Relaxed structures from a DFT study of P on Ge's site at the 90° Shockley partial in Ge (Fd-3m)

They can include metastable forms and reference structures, such as a clean host or a free molecule. Learned potentials proposed many of the starting structures, and made any amorphous part.

The defect in the dipole's cell (Ge575P, charge -1), relaxed in r2SCAN:
576
Lattice="19.6782 -19.7375 0.0104 21.9969 19.7375 -0.0297 0 0 16.0607" pbc="T T T"
Ge 20.508 -16.856 0.011
Ge 22.788 -16.016 0.012
Ge 15.735 -13.572 0.009
Ge 22.699 -13.557 0.009
Ge 18.053 -12.742 0.011
Ge 24.977 -12.687 0.007
Ge 11.009 -10.305 0.015
Ge 18.021 -10.275 0.009
Ge 24.952 -10.243 0.005
Ge 20.343 -9.454 0.009
Ge 20.371 -6.993 0.013
Ge 27.275 -6.98 -0.003
Ge 15.732 -6.162 0.004
Ge 22.693 -6.166 0.009
Ge 29.573 -6.157 0
Ge 8.614 -6.147 0.009
Ge 8.53 -3.669 -0.001
Ge 15.834 -3.691 0.008
Ge 22.794 -3.71 0.015
Ge 29.615 -3.699 0.017
Ge 3.833 -2.879 0.018
Ge 18.206 -2.882 0.01
Ge 25.112 -2.869 0.012
Ge 18.517 -0.429 0.019
Ge 25.411 -0.429 0.022
Ge 1.133 0.414 0.024
Ge 20.848 0.412 0.006
Ge 35.523 2.81 -0.008
Ge 7.674 2.918 -0.004
Ge 21.152 2.865 0.01
Ge 14.356 3.017 0.021
Ge 30.603 3.563 0.024
Ge 23.5 3.695 0.009
Ge 37.824 3.7 -0.013
Ge 16.661 3.76 0.009
Ge 30.648 6.069 0.01
Ge 16.723 6.196 0.009
Ge 23.613 6.157 0.006
Ge 32.996 6.924 -0.016
Ge 19.028 7.002 0.003
Ge 25.955 6.967 0.009
Ge 19.051 9.45 0.001
Ge 25.985 9.436 0.001
Ge 12.161 9.462 -0.016
Ge 14.465 10.248 0.02
Ge 21.354 10.277 -0.006
Ge 28.319 10.253 0.008
Ge 14.441 12.678 0.048
Ge 21.319 12.735 -0.013
Ge 28.293 12.733 -0.006
Ge 16.725 13.505 -0.022
Ge 23.624 13.56 -0.013
Ge 23.528 16.021 -0.018
Ge 18.901 16.831 -0.024
Ge 31.936 -2.987 0.129
Ge 3.499 -0.414 0.079
Ge 7.95 0.449 0.073
Ge 13.92 0.639 0.28
Ge 32.464 -0.641 0.645
Ge 11.602 0.65 1.313
Ge 34.78 -0.626 1.7
Ge 11.042 3.003 1.846
Ge 12.199 -6.085 1.945
Ge 12.235 -3.579 1.879
Ge 28.752 -0.43 1.933
Ge 8.718 7.075 1.938
Ge 17.048 -16.857 2.013
Ge 19.341 -16.017 2.019
Ge 19.236 -13.559 2.016
Ge 26.127 -13.522 1.999
Ge 14.503 -12.8 2.015
Ge 21.538 -12.732 2.014
Ge 14.502 -10.304 2.009
Ge 21.504 -10.275 2.013
Ge 28.38 -10.24 1.982
Ge 16.84 -9.468 2.019
Ge 30.69 -9.477 1.994
Ge 9.84 -9.442 2.024
Ge 23.807 -9.437 2.014
Ge 30.682 -7.053 1.995
Ge 16.874 -6.988 2.025
Ge 23.834 -6.986 2.014
Ge 9.846 -6.931 2.013
Ge 19.217 -6.174 2.022
Ge 26.143 -6.164 2.006
Ge 5.039 -3.691 2.031
Ge 19.322 -3.708 2.032
Ge 26.231 -3.712 2.008
Ge 35.228 -3.013 1.992
Ge 21.665 -2.876 2.022
Ge 28.537 -2.891 2.038
Ge 7.359 -2.828 2.045
Ge 14.679 -2.818 1.994
Ge 21.91 -0.42 2.037
Ge 24.255 0.414 2
Ge 39.371 0.417 1.969
Ge 4.268 2.887 2.013
Ge 17.719 2.874 2.021
Ge 24.645 2.857 2.013
Ge 34.167 3.523 1.986
Ge 27.044 3.635 1.995
Ge 20.041 3.7 2.02
Ge 6.511 3.772 1.98
Ge 13.272 3.897 2.002
Ge 34.16 6.045 1.988
Ge 27.127 6.118 2.009
Ge 20.148 6.157 2.012
Ge 13.301 6.303 2.012
Ge 29.49 6.912 2.034
Ge 15.613 7.029 2.018
Ge 22.468 6.989 2.011
Ge 29.51 9.418 2.013
Ge 15.617 9.455 2.023
Ge 22.503 9.452 2.005
Ge 17.908 10.276 2.007
Ge 24.825 10.275 2.005
Ge 17.87 12.721 2
Ge 24.799 12.742 2
Ge 20.157 13.551 1.997
Ge 27.119 13.577 2.001
Ge 20.058 16.002 1.983
Ge 22.336 16.844 1.987
Ge 22.02 19.307 1.992
Ge 32.977 -6.282 2.088
Ge 32.966 -3.861 2.139
Ge 15.174 -0.386 2.09
Ge 4.673 0.435 2.086
Ge 17.489 0.417 2.052
Ge 31.703 2.75 2.094
Ge 7.086 -0.356 2.198
Ge 31.059 0.349 2.363
Ge 11.743 -0.357 3.616
Ge 35.774 0.351 3.796
Ge 11.133 -2.765 3.914
Ge 38.185 -0.44 3.92
Ge 27.658 0.376 3.947
Ge 9.887 3.859 3.866
Ge 9.873 6.283 3.923
Ge 20.515 -16.852 4.026
Ge 22.793 -16.009 4.029
Ge 15.728 -13.587 4.016
Ge 22.693 -13.559 4.022
Ge 18.049 -12.752 4.021
Ge 24.979 -12.726 4.018
Ge 11.006 -10.31 4.026
Ge 18.023 -10.286 4.021
Ge 24.941 -10.282 4.017
Ge 20.344 -9.461 4.021
Ge 27.233 -9.461 3.999
Ge 13.334 -9.435 4.008
Ge 20.377 -6.999 4.023
Ge 27.235 -7.034 4.01
Ge 13.35 -6.93 3.987
Ge 29.544 -6.299 4.006
Ge 22.697 -6.165 4.021
Ge 8.685 -6.058 4.03
Ge 15.711 -6.135 4.03
Ge 29.569 -3.894 4.012
Ge 36.339 -3.771 4.027
Ge 15.785 -3.654 4.042
Ge 22.799 -3.708 4.021
Ge 8.674 -3.536 4.026
Ge 3.805 -2.889 4.028
Ge 18.177 -2.867 4.041
Ge 25.121 -2.881 4.015
Ge 3.478 -0.425 4.033
Ge 25.338 -0.423 4.006
Ge 1.15 0.422 4.003
Ge 28.158 2.806 4.04
Ge 35.489 2.82 3.965
Ge 14.294 2.907 3.987
Ge 21.16 2.867 4.029
Ge 7.622 3.019 4.016
Ge 16.609 3.704 4.025
Ge 23.508 3.701 4.018
Ge 37.81 3.681 3.981
Ge 16.703 6.155 4.022
Ge 23.621 6.166 4.018
Ge 32.997 6.917 4.006
Ge 19.012 6.978 4.018
Ge 25.966 6.979 4.009
Ge 12.16 7.079 4.013
Ge 19.041 9.43 4.01
Ge 12.153 9.5 4.014
Ge 26.004 9.458 4.01
Ge 14.471 10.242 4.035
Ge 21.345 10.265 4.014
Ge 28.342 10.292 4.011
Ge 21.311 12.722 4.005
Ge 28.341 12.789 4.003
Ge 16.723 13.523 4.015
Ge 23.614 13.548 4.005
Ge 23.51 16.007 3.995
Ge 18.908 16.845 3.988
Ge 18.472 -0.414 4.115
Ge 14.036 0.445 4.071
Ge 20.832 0.415 4.069
Ge 30.607 3.564 4.134
Ge 30.643 6.07 4.074
Ge 14.453 12.663 4.062
Ge 31.803 -3.005 4.153
Ge 8.052 0.63 4.302
Ge 31.231 -0.651 4.664
Ge 10.36 0.643 5.347
Ge 28.928 -0.64 5.755
Ge 34.907 -0.448 5.918
Ge 39.355 0.407 5.931
Ge 10.922 2.986 5.874
Ge 17.021 -16.866 6.024
Ge 19.323 -16.03 6.031
Ge 19.226 -13.569 6.032
Ge 26.124 -13.508 6.04
Ge 14.554 -12.746 6.024
Ge 21.53 -12.742 6.032
Ge 14.528 -10.267 6.013
Ge 21.495 -10.285 6.032
Ge 28.387 -10.254 6.001
Ge 23.798 -9.456 6.024
Ge 30.687 -9.457 6.034
Ge 9.838 -9.448 6.035
Ge 16.861 -9.449 6.026
Ge 16.892 -6.98 6.025
Ge 23.819 -7.007 6.029
Ge 30.683 -7.037 6.037
Ge 9.844 -6.942 6.035
Ge 19.234 -6.168 6.03
Ge 26.125 -6.2 6.02
Ge 12.191 -6.095 6.011
Ge 26.188 -3.763 6.024
Ge 5.02 -3.713 6.027
Ge 19.343 -3.707 6.033
Ge 12.221 -3.592 5.99
Ge 28.493 -3.019 6.001
Ge 21.69 -2.873 6.033
Ge 35.175 -2.919 6.009
Ge 7.32 -2.823 6.02
Ge 24.319 0.418 6.041
Ge 4.271 2.9 6.026
Ge 17.704 2.868 6.04
Ge 24.635 2.871 6.033
Ge 13.232 3.747 6.002
Ge 20.036 3.695 6.033
Ge 27.009 3.679 6.03
Ge 34.315 3.657 6.013
Ge 6.52 3.794 6.043
Ge 27.111 6.149 6.027
Ge 34.232 6.135 6.008
Ge 13.266 6.194 6.007
Ge 20.144 6.156 6.029
Ge 15.578 6.982 6.027
Ge 22.469 6.982 6.026
Ge 29.465 6.959 6.047
Ge 8.733 7.051 5.958
Ge 15.6 9.418 6.034
Ge 22.502 9.443 6.021
Ge 29.498 9.446 6.025
Ge 17.899 10.244 6.016
Ge 24.825 10.26 6.021
Ge 17.874 12.686 6.007
Ge 24.793 12.728 6.013
Ge 20.153 13.552 6.009
Ge 27.111 13.558 6.01
Ge 20.067 16.011 5.998
Ge 22.347 16.85 6.002
Ge 22.042 19.317 5.975
Ge 32.984 -6.268 6.071
Ge 32.957 -3.846 6.113
Ge 14.629 -2.817 6.074
Ge 6.804 -0.385 6.129
Ge 21.982 -0.421 6.051
Ge 4.501 0.432 6.065
Ge 17.305 0.426 6.119
Ge 31.991 2.792 6.12
Ge 14.884 -0.348 6.218
Ge 32.62 0.374 6.364
Ge 10.227 -0.389 7.625
Ge 10.852 -2.803 7.92
Ge 27.957 0.337 7.881
Ge 36.041 0.376 7.906
Ge 9.888 3.845 7.915
Ge 20.506 -16.856 8.042
Ge 22.787 -16.018 8.043
Ge 15.738 -13.567 8.039
Ge 22.697 -13.559 8.04
Ge 18.056 -12.738 8.042
Ge 24.976 -12.691 8.038
Ge 11.01 -10.3 8.044
Ge 18.025 -10.27 8.04
Ge 24.95 -10.248 8.036
Ge 13.347 -9.457 8.024
Ge 20.347 -9.449 8.04
Ge 27.252 -9.429 8.01
Ge 13.379 -6.968 8.002
Ge 20.378 -6.986 8.043
Ge 27.273 -6.989 8.027
Ge 15.734 -6.16 8.036
Ge 22.703 -6.161 8.039
Ge 29.582 -6.191 8.042
Ge 8.613 -6.146 8.04
Ge 36.335 -3.799 7.987
Ge 8.529 -3.668 8.03
Ge 15.835 -3.689 8.039
Ge 22.812 -3.699 8.044
Ge 29.621 -3.748 8.043
Ge 3.833 -2.878 8.049
Ge 18.209 -2.879 8.042
Ge 25.146 -2.875 8.035
Ge 25.53 -0.431 7.984
Ge 38.346 -0.438 7.974
Ge 20.872 0.413 8.048
Ge 28.214 2.805 7.995
Ge 35.529 2.816 8.022
Ge 7.672 2.919 8.026
Ge 21.157 2.866 8.043
Ge 23.506 3.694 8.045
Ge 37.83 3.703 8.018
Ge 16.657 3.763 8.04
Ge 30.653 6.086 8.035
Ge 16.72 6.198 8.04
Ge 23.614 6.156 8.038
Ge 9.865 6.268 7.968
Ge 33.002 6.931 8.015
Ge 12.163 7.042 8.011
Ge 19.025 7.004 8.034
Ge 25.96 6.956 8.046
Ge 25.987 9.43 8.035
Ge 12.16 9.464 8.016
Ge 19.049 9.452 8.031
Ge 14.467 10.239 8.04
Ge 21.353 10.28 8.026
Ge 28.319 10.253 8.039
Ge 21.318 12.737 8.019
Ge 28.292 12.733 8.025
Ge 16.725 13.503 8.004
Ge 23.622 13.563 8.019
Ge 23.527 16.023 8.014
Ge 18.905 16.832 8.001
Ge 3.497 -0.414 8.11
Ge 18.53 -0.426 8.055
Ge 1.13 0.414 8.057
Ge 7.948 0.45 8.103
Ge 14.353 3.017 8.052
Ge 30.625 3.586 8.056
Ge 14.443 12.666 8.061
Ge 31.935 -2.993 8.155
Ge 13.907 0.64 8.312
Ge 32.497 -0.642 8.632
Ge 11.595 0.652 9.346
Ge 34.788 -0.64 9.728
Ge 12.234 -3.579 9.909
Ge 11.037 3.005 9.878
Ge 17.047 -16.857 10.046
Ge 19.238 -13.558 10.047
Ge 26.126 -13.523 10.031
Ge 14.51 -12.794 10.046
Ge 21.54 -12.73 10.045
Ge 14.507 -10.298 10.04
Ge 21.507 -10.272 10.043
Ge 28.379 -10.241 10.016
Ge 30.691 -9.483 10.035
Ge 23.811 -9.434 10.045
Ge 30.685 -7.062 10.042
Ge 23.841 -6.982 10.045
Ge 9.845 -6.931 10.042
Ge 26.152 -6.161 10.037
Ge 12.199 -6.085 9.976
Ge 26.253 -3.707 10.043
Ge 35.243 -3.024 10.015
Ge 14.677 -2.817 10.023
Ge 28.853 -0.451 10.021
Ge 24.388 0.401 10.02
Ge 39.368 0.416 10.009
Ge 4.266 2.887 10.044
Ge 24.67 2.854 10.042
Ge 34.183 3.536 10.018
Ge 27.072 3.611 10.048
Ge 20.041 3.702 10.049
Ge 6.51 3.771 10.012
Ge 13.268 3.899 10.032
Ge 27.139 6.102 10.046
Ge 34.168 6.054 10.018
Ge 20.147 6.159 10.042
Ge 13.298 6.305 10.044
Ge 15.609 7.033 10.047
Ge 22.468 6.988 10.042
Ge 8.717 7.074 9.971
Ge 29.51 9.417 10.043
Ge 22.502 9.451 10.036
Ge 17.906 10.278 10.037
Ge 24.824 10.274 10.035
Ge 17.867 12.722 10.03
Ge 24.798 12.742 10.03
Ge 20.154 13.554 10.027
Ge 27.118 13.576 10.032
Ge 20.055 16.004 10.014
Ge 22.333 16.845 10.018
Ge 22.017 19.308 10.027
Ge 19.341 -16.016 10.05
Ge 16.845 -9.462 10.051
Ge 9.841 -9.442 10.055
Ge 16.88 -6.982 10.055
Ge 32.988 -6.312 10.102
Ge 19.226 -6.168 10.054
Ge 32.997 -3.903 10.134
Ge 5.036 -3.691 10.063
Ge 19.334 -3.7 10.06
Ge 21.686 -2.873 10.051
Ge 28.57 -2.906 10.062
Ge 7.357 -2.828 10.075
Ge 15.171 -0.384 10.116
Ge 21.996 -0.419 10.052
Ge 4.671 0.435 10.118
Ge 17.486 0.421 10.077
Ge 31.731 2.766 10.115
Ge 17.718 2.877 10.051
Ge 29.498 6.911 10.067
Ge 15.614 9.459 10.053
Ge 7.085 -0.356 10.229
Ge 31.165 0.355 10.382
Ge 11.738 -0.358 11.645
Ge 35.752 0.343 11.835
Ge 11.131 -2.767 11.945
Ge 9.885 3.86 11.898
Ge 15.729 -13.589 12.048
Ge 24.981 -12.721 12.049
Ge 24.945 -10.275 12.049
Ge 27.237 -9.451 12.033
Ge 13.336 -9.433 12.039
Ge 27.243 -7.02 12.047
Ge 13.352 -6.928 12.017
Ge 29.62 -3.859 12.045
Ge 25.133 -2.884 12.047
Ge 38.171 -0.44 11.958
Ge 1.15 0.423 12.037
Ge 35.486 2.817 12.001
Ge 14.292 2.908 12.015
Ge 7.621 3.018 12.047
Ge 23.517 3.691 12.046
Ge 37.809 3.678 12.015
Ge 23.624 6.159 12.044
Ge 9.873 6.282 11.955
Ge 33.002 6.918 12.038
Ge 19.01 6.98 12.047
Ge 25.971 6.97 12.041
Ge 12.16 7.076 12.047
Ge 19.039 9.431 12.04
Ge 26.005 9.451 12.036
Ge 21.342 10.266 12.043
Ge 28.343 10.287 12.043
Ge 21.308 12.724 12.035
Ge 28.34 12.785 12.034
Ge 16.722 13.52 12.047
Ge 23.611 13.549 12.034
Ge 23.506 16.008 12.025
Ge 18.905 16.846 12.02
Ge 20.516 -16.851 12.057
Ge 22.794 -16.008 12.061
Ge 22.695 -13.556 12.054
Ge 18.05 -12.753 12.052
Ge 11.008 -10.309 12.057
Ge 18.025 -10.285 12.052
Ge 20.348 -9.459 12.052
Ge 20.383 -6.998 12.054
Ge 29.548 -6.274 12.05
Ge 22.704 -6.162 12.052
Ge 8.684 -6.06 12.061
Ge 15.714 -6.133 12.059
Ge 36.34 -3.775 12.06
Ge 15.788 -3.651 12.069
Ge 22.808 -3.707 12.055
Ge 8.672 -3.538 12.055
Ge 31.885 -3.034 12.147
Ge 3.802 -2.89 12.059
Ge 18.183 -2.865 12.067
Ge 3.477 -0.425 12.065
Ge 18.494 -0.412 12.125
Ge 25.406 -0.437 12.081
Ge 27.763 0.323 12.069
Ge 14.032 0.445 12.097
Ge 20.867 0.412 12.077
Ge 28.194 2.784 12.109
Ge 21.166 2.867 12.053
Ge 16.606 3.708 12.054
Ge 30.651 6.068 12.106
Ge 16.7 6.161 12.052
Ge 12.154 9.496 12.052
Ge 14.47 10.242 12.068
Ge 14.453 12.662 12.095
Ge 30.63 3.562 12.166
Ge 8.052 0.629 12.332
Ge 31.248 -0.714 12.628
Ge 10.36 0.641 13.379
P 29.048 -0.589 13.844
Ge 10.922 2.984 13.904
Ge 14.527 -10.27 14.044
Ge 28.387 -10.252 14.033
Ge 12.193 -6.095 14.042
Ge 12.222 -3.591 14.018
Ge 28.543 -2.905 14.011
Ge 35.178 -2.924 14.045
Ge 34.863 -0.459 13.953
Ge 39.35 0.406 13.965
Ge 13.233 3.744 14.032
Ge 34.307 3.65 14.048
Ge 34.23 6.128 14.04
Ge 13.268 6.19 14.039
Ge 8.733 7.053 13.99
Ge 22.502 9.441 14.047
Ge 17.899 10.244 14.049
Ge 24.825 10.259 14.046
Ge 17.872 12.686 14.041
Ge 24.792 12.727 14.039
Ge 20.152 13.553 14.04
Ge 27.11 13.557 14.04
Ge 20.063 16.011 14.032
Ge 22.343 16.849 14.034
Ge 22.038 19.317 14.008
Ge 17.021 -16.867 14.057
Ge 19.324 -16.029 14.063
Ge 19.229 -13.567 14.063
Ge 26.125 -13.507 14.071
Ge 14.552 -12.75 14.055
Ge 21.534 -12.736 14.063
Ge 21.503 -10.275 14.063
Ge 16.86 -9.451 14.056
Ge 30.685 -9.454 14.067
Ge 9.839 -9.45 14.067
Ge 23.809 -9.437 14.055
Ge 16.891 -6.981 14.055
Ge 23.838 -6.982 14.062
Ge 30.683 -7.032 14.072
Ge 9.845 -6.943 14.065
Ge 32.986 -6.275 14.113
Ge 19.233 -6.17 14.059
Ge 26.15 -6.155 14.055
Ge 5.019 -3.714 14.056
Ge 19.341 -3.708 14.06
Ge 26.221 -3.701 14.065
Ge 21.687 -2.875 14.062
Ge 7.32 -2.825 14.05
Ge 14.633 -2.816 14.103
Ge 21.975 -0.423 14.075
Ge 4.503 0.432 14.096
Ge 17.316 0.425 14.135
Ge 24.306 0.411 14.082
Ge 4.272 2.9 14.057
Ge 17.705 2.869 14.064
Ge 24.637 2.863 14.064
Ge 20.037 3.693 14.057
Ge 27.012 3.676 14.073
Ge 6.521 3.795 14.075
Ge 27.114 6.145 14.06
Ge 20.145 6.155 14.055
Ge 15.577 6.986 14.061
Ge 22.47 6.978 14.053
Ge 29.469 6.952 14.081
Ge 15.598 9.425 14.072
Ge 29.501 9.441 14.058
Ge 32.967 -3.859 14.151
Ge 6.806 -0.386 14.159
Ge 14.89 -0.347 14.238
Ge 31.986 2.772 14.158
Ge 32.563 0.346 14.413
Ge 10.229 -0.389 15.656
Ge 10.853 -2.803 15.949
Ge 27.8 0.301 15.861
Ge 36.025 0.373 15.924
Ge 9.89 3.844 15.945
Ge 27.252 -9.422 16.039
Ge 13.378 -6.97 16.033
Ge 36.329 -3.797 16.029
Ge 38.333 -0.44 16.003
Ge 28.19 2.769 16.034
Ge 9.867 6.266 15.998
Ge 12.165 7.04 16.041
Ge 13.345 -9.459 16.053
